Relaxed structures: Pnnm InS(010) on P-3m1 AgScSe2(10-12)

2 cells of InS(010) on 1 of AgScSe2(10-12), with [001] along [1-210]; the film is strained by +5.0% and −1.8% in the plane and −0.6% along its normal. The learned potential PET-MAD placed the film on the substrate, for up to three pairs of terminations. DFT then relaxed up to 6 Å on each side of the interface, with the rest of the substrate held and the rest of the film rigid, and the same atoms of each slab alone.

The interface (10 Ag, 20 In, 20 S, 10 Sc and 20 Se atoms), relaxed in r2SCAN+rVV10:
80
Lattice="3.8851 0 0 0 9.4193 0 0 0 64" pbc="T T F"
Se 1.942 3.783 7.53
Se 1.943 0.106 7.887
Sc 3.883 1.993 7.991
Ag 1.937 6.944 8.217
Se 3.883 6.162 9.911
Ag 3.879 9.019 10.029
Sc 1.941 4.293 10.145
Se 0.001 2.423 10.554
Se 1.942 8.6 12.233
Ag 1.942 2.013 12.547
Sc 0 6.723 12.547
Se 1.942 4.845 12.861
Se 0 1.584 14.588
Ag 0 4.417 14.902
Sc 1.942 9.126 14.902
Se 0 7.249 15.215
Se 1.942 3.988 16.942
Sc 0 2.111 17.256
Ag 1.942 6.82 17.256
Se 1.942 0.233 17.57
Se 0 6.391 19.296
Sc 1.942 4.514 19.61
Ag 0 9.224 19.61
Se 0 2.637 19.924
Se 1.942 8.795 21.651
Ag 1.942 2.208 21.965
Sc 0 6.918 21.965
Se 1.942 5.041 22.278
Se 0 1.78 24.005
Ag 0 4.612 24.319
Sc 1.942 9.322 24.319
Se 0.004 7.439 24.653
Se 1.93 4.226 26.403
Sc 3.874 2.301 26.685
Ag 1.976 6.961 26.696
Se 1.933 0.485 26.899
Sc 1.921 4.591 29.114
Se 3.862 6.569 29.103
Ag 1.915 8.575 29.068
Se 3.863 2.733 29.325
S 1.913 9.353 31.376
S 1.913 4.612 31.597
In 3.855 1.465 31.799
In 3.855 6.218 31.866
In 3.845 2.751 34.326
In 3.847 7.502 34.361
S 1.903 4.363 34.744
S 1.904 9.106 34.707
S 3.845 2.022 36.76
S 3.845 6.732 36.76
In 1.905 0.415 37.128
In 1.905 5.124 37.128
In 1.904 3.994 39.671
In 1.904 8.703 39.671
S 3.848 2.387 40.035
S 3.848 7.097 40.035
S 1.905 0.028 42.081
S 1.905 4.738 42.081
In 3.847 1.639 42.44
In 3.847 6.348 42.44
In 3.848 2.766 44.987
In 3.848 7.476 44.987
S 1.903 4.372 45.355
S 1.903 9.082 45.355
S 3.845 2.022 47.394
S 3.845 6.732 47.394
In 1.905 0.415 47.761
In 1.905 5.124 47.761
In 1.904 3.994 50.304
In 1.904 8.703 50.304
S 3.848 2.387 50.669
S 3.848 7.097 50.669
S 1.907 0.026 52.739
S 1.907 4.736 52.739
In 3.851 1.641 53.072
In 3.851 6.351 53.072
In 3.834 3.115 55.415
In 3.834 7.824 55.415
S 1.893 4.11 56.48
S 1.893 8.82 56.48

The slab of P-3m1 AgScSe2(10-12) alone (10 Ag, 10 Sc and 20 Se atoms), relaxed in r2SCAN+rVV10:
40
Lattice="3.8851 0 0 0 9.4193 0 0 0 35.84" pbc="T T F"
Se 1.942 3.783 6.918
Se 1.943 0.106 7.274
Sc 3.883 1.993 7.379
Ag 1.937 6.944 7.605
Se 3.883 6.162 9.299
Ag 3.879 9.019 9.417
Sc 1.941 4.293 9.533
Se 0.001 2.423 9.942
Se 1.942 8.6 11.621
Ag 1.942 2.013 11.935
Sc 0 6.723 11.935
Se 1.942 4.845 12.249
Se 0 1.584 13.975
Ag 0 4.417 14.289
Sc 1.942 9.126 14.289
Se 0 7.249 14.603
Se 1.942 3.988 16.33
Sc 0 2.111 16.643
Ag 1.942 6.82 16.643
Se 1.942 0.233 16.957
Se 0 6.391 18.684
Sc 1.942 4.514 18.998
Ag 0 9.224 18.998
Se 0 2.637 19.312
Se 1.942 8.795 21.038
Ag 1.942 2.208 21.352
Sc 0 6.918 21.352
Se 1.942 5.041 21.666
Se 0 1.78 23.393
Ag 0 4.612 23.706
Sc 1.942 9.322 23.706
Se 0 7.482 23.999
Se 1.943 4.162 25.762
Sc 0.001 2.192 26.144
Se 1.944 0.415 26.328
Ag 3.879 6.246 26.279
Ag 1.938 7.796 27.808
Sc 1.944 4.46 28.362
Se 0.001 2.726 28.73
Se 3.884 6.349 28.918

The strained slab of Pnnm InS(010) alone (20 In and 20 S atoms), relaxed in r2SCAN+rVV10:
40
Lattice="3.8851 0 0 0 9.4193 0 0 0 40.32" pbc="T T F"
S 1.346 1.055 7.183
S 2.94 4.709 7.889
In 3.28 2.049 8.198
In 0.989 5.524 9.234
In 3.7 2.412 10.935
In 0.11 7.506 11.002
S 2.034 9.11 11.329
S 1.779 4.16 11.408
S 3.834 1.995 13.414
S 3.834 6.705 13.414
In 1.894 0.388 13.782
In 1.894 5.098 13.782
In 1.893 3.967 16.325
In 1.893 8.677 16.325
S 3.837 2.361 16.69
S 3.837 7.07 16.69
S 1.894 0.002 18.735
S 1.894 4.711 18.735
In 3.835 1.612 19.095
In 3.835 6.322 19.095
In 3.836 2.74 21.641
In 3.836 7.449 21.641
S 1.892 4.346 22.009
S 1.892 9.055 22.009
S 3.834 1.995 24.048
S 3.834 6.705 24.048
In 1.894 0.388 24.416
In 1.894 5.098 24.416
In 1.893 3.967 26.958
In 1.893 8.677 26.958
S 3.837 2.361 27.323
S 3.837 7.07 27.323
S 1.896 -0.001 29.393
S 1.896 4.709 29.393
In 3.839 1.615 29.726
In 3.839 6.324 29.726
In 3.822 3.088 32.069
In 3.822 7.798 32.069
S 1.882 4.084 33.134
S 1.882 8.793 33.134
